Relaxed crystal structures

YTaN2 (R-3m), relaxed in r2SCAN:
{"group": "R-3m", "cell": {"a": 3.235, "c": 16.092}, "sites": [["Y", "3a", 0, 0, 0], ["Ta", "3b", 0, 0, 0.5], ["N", "6c", 0, 0, 0.2401]]}
